Relaxed structures from a DFT study of H in place of O at the 180° domain wall on (010) in polar orthorhombic (Pca21) HfO2

They can include metastable forms and reference structures, such as a clean host or a free molecule. Learned potentials proposed many of the starting structures, and made any amorphous part.

The defect with the wall at one place (HHf56O111, charge +1), relaxed in r2SCAN+rVV10:
168
Lattice="5.0433 5.2312 0 -5.0433 5.2312 0 0.0001 0.0002 35.0619" pbc="T T T"
O -1.229 1.37 0.227
O -3.751 6.482 0.228
O 1.292 6.482 0.228
O -1.229 6.601 0.227
Hf 0.069 2.799 1.143
Hf -2.453 5.055 1.145
Hf 2.591 5.055 1.144
Hf 0.069 8.03 1.143
O -3.105 3.289 2.112
O 1.939 3.289 2.112
O -0.582 4.568 2.112
O -0.582 9.799 2.111
O -0.568 1.956 2.886
O -3.089 5.902 2.886
O 1.955 5.902 2.886
O -0.568 7.187 2.886
Hf 0.09 0.183 3.825
Hf 0.091 5.415 3.826
Hf -2.43 7.678 3.826
Hf 2.613 7.678 3.827
O -1.18 3.861 4.798
O -3.701 4.002 4.796
O 1.342 4.003 4.797
O -1.18 9.092 4.796
O -1.168 1.241 5.218
O -1.169 6.471 5.218
O -3.69 6.623 5.217
O 1.353 6.624 5.217
Hf 0.086 2.796 6.147
Hf -2.439 5.07 6.148
Hf 2.607 5.07 6.15
Hf 0.083 8.028 6.147
O 1.921 3.315 7.149
O -0.601 9.786 7.148
O -3.129 3.32 7.153
O -0.607 4.548 7.153
O -0.583 1.948 7.884
O -3.107 5.922 7.884
O 1.933 5.926 7.88
O -0.589 7.179 7.881
Hf 0.101 0.18 8.831
Hf 0.092 5.417 8.825
Hf -2.428 7.686 8.832
Hf 2.623 7.69 8.827
O -1.182 3.862 9.835
O -3.69 4.019 9.839
O 1.341 4.017 9.809
O -1.173 9.088 9.815
O -1.153 1.236 10.224
O -1.154 6.466 10.232
O -3.674 6.63 10.241
O 1.369 6.641 10.226
Hf 2.605 5.085 11.147
Hf 0.095 8.022 11.15
Hf 0.094 2.798 11.157
Hf -2.423 5.08 11.181
O 1.936 3.321 12.142
O -3.143 3.348 12.217
O -0.6 4.544 12.191
O -0.619 9.769 12.166
O -0.582 1.927 12.88
O 1.951 5.926 12.891
O -3.105 5.955 12.941
O -0.569 7.169 12.885
Hf 0.109 0.145 13.803
Hf -2.375 7.731 13.809
Hf 0.115 5.407 13.866
Hf 2.658 7.688 13.85
O 1.393 3.993 14.824
O -1.115 9.067 14.825
O -1.118 3.81 14.853
O -3.649 4.118 14.9
H 1.383 1.49 15.155
O -1.219 6.452 15.229
O 1.392 6.648 15.228
O -1.038 1.202 15.251
Hf 0.132 2.784 16.242
Hf 2.665 5.061 16.207
Hf 0.121 8.025 16.222
Hf -2.329 5 16.268
O 1.97 3.27 17.138
O -3.086 3.276 17.202
O -0.546 4.498 17.196
O -0.595 9.742 17.206
O -3.171 5.955 17.813
O -0.595 1.91 17.905
O 1.944 5.896 17.899
O -0.591 7.109 17.881
Hf 0.099 0.157 18.91
Hf 0.128 5.394 18.933
Hf -2.404 7.669 18.895
Hf 2.633 7.654 18.922
O -1.136 3.83 19.837
O -3.659 3.998 19.833
O 1.39 3.983 19.831
O -1.14 9.055 19.843
O -1.158 6.453 20.246
O -3.669 6.6 20.229
O -1.154 1.216 20.264
O 1.364 6.594 20.262
Hf 0.12 2.773 21.236
Hf -2.405 5.043 21.237
Hf 2.64 5.036 21.246
Hf 0.115 8.013 21.242
O -3.068 3.269 22.165
O 1.974 3.265 22.168
O -0.541 4.553 22.163
O -0.547 9.783 22.172
O -0.571 1.934 22.939
O -3.097 5.892 22.935
O 1.952 5.889 22.942
O -0.575 7.162 22.937
Hf 0.079 0.171 23.924
Hf 0.08 5.399 23.92
Hf -2.443 7.655 23.924
Hf 2.601 7.657 23.921
O 1.298 3.851 24.825
O -1.224 3.976 24.823
O 3.819 3.976 24.824
O 1.299 9.084 24.824
O -1.196 1.243 25.281
O -1.195 6.472 25.279
O -3.717 6.586 25.28
O 1.325 6.587 25.279
Hf 0.029 2.789 26.222
Hf -2.492 5.041 26.223
Hf 2.551 5.042 26.223
Hf 0.029 8.02 26.221
O -1.846 3.271 27.161
O -4.368 4.562 27.161
O 0.674 4.562 27.161
O -1.846 8.502 27.161
O 0.673 1.94 27.939
O -1.85 5.895 27.939
O 3.193 5.895 27.939
O 0.673 7.172 27.939
Hf 0.014 0.171 28.904
Hf 0.014 5.402 28.905
Hf -2.508 7.667 28.905
Hf 2.535 7.666 28.906
O 1.275 3.853 29.841
O -1.248 3.987 29.841
O 3.796 3.987 29.841
O 1.275 9.084 29.841
O -1.243 1.371 30.272
O -3.766 6.469 30.273
O 1.278 6.469 30.273
O -1.243 6.602 30.273
Hf 0.011 2.79 31.222
Hf -2.51 5.053 31.222
Hf 2.533 5.052 31.223
Hf 0.011 8.022 31.222
O -1.855 3.281 32.175
O -4.377 4.564 32.174
O 0.666 4.564 32.174
O -1.855 8.512 32.175
O 0.673 1.951 32.953
O -1.849 5.896 32.953
O 3.194 5.896 32.953
O 0.673 7.182 32.953
Hf 0.024 0.182 33.904
Hf 0.024 5.413 33.904
Hf -2.498 7.667 33.905
Hf 2.546 7.667 33.905
O -1.202 3.868 34.835
O -3.723 3.984 34.834
O 1.321 3.984 34.834
O -1.202 9.099 34.835
